Relaxed crystal structures

SrPdBi2 (P4/nmm), relaxed in r2SCAN+rVV10:
{"group": "P4/nmm", "origin": 2, "cell": {"a": 4.684, "c": 10.297}, "sites": [["Sr", "2c", 0.25, 0.25, 0.2428], ["Pd", "2a", 0.75, 0.25, 0], ["Bi", "2b", 0.75, 0.25, 0.5], ["Bi", "2c", 0.25, 0.25, 0.8582]]}

BaPtBi2 (P4/nmm), relaxed in r2SCAN+rVV10:
{"group": "P4/nmm", "origin": 2, "cell": {"a": 4.765, "c": 10.955}, "sites": [["Ba", "2c", 0.25, 0.25, 0.2472], ["Pt", "2a", 0.75, 0.25, 0], ["Bi", "2b", 0.75, 0.25, 0.5], ["Bi", "2c", 0.25, 0.25, 0.8729]]}

SrPtBi2 (P4/nmm), relaxed in r2SCAN+rVV10:
{"group": "P4/nmm", "origin": 2, "cell": {"a": 4.716, "c": 10.126}, "sites": [["Sr", "2c", 0.25, 0.25, 0.2394], ["Pt", "2a", 0.75, 0.25, 0], ["Bi", "2b", 0.75, 0.25, 0.5], ["Bi", "2c", 0.25, 0.25, 0.8553]]}

BaPdSb2 (P4/nmm), relaxed in r2SCAN+rVV10:
{"group": "P4/nmm", "origin": 2, "cell": {"a": 4.531, "c": 11.514}, "sites": [["Ba", "2c", 0.25, 0.25, 0.2573], ["Pd", "2a", 0.75, 0.25, 0], ["Sb", "2b", 0.75, 0.25, 0.5], ["Sb", "2c", 0.25, 0.25, 0.8802]]}

CaPtBi2 (P4/nmm), relaxed in r2SCAN+rVV10:
{"group": "P4/nmm", "origin": 2, "cell": {"a": 4.672, "c": 9.442}, "sites": [["Ca", "2c", 0.25, 0.25, 0.2305], ["Pt", "2a", 0.75, 0.25, 0], ["Bi", "2b", 0.75, 0.25, 0.5], ["Bi", "2c", 0.25, 0.25, 0.8373]]}
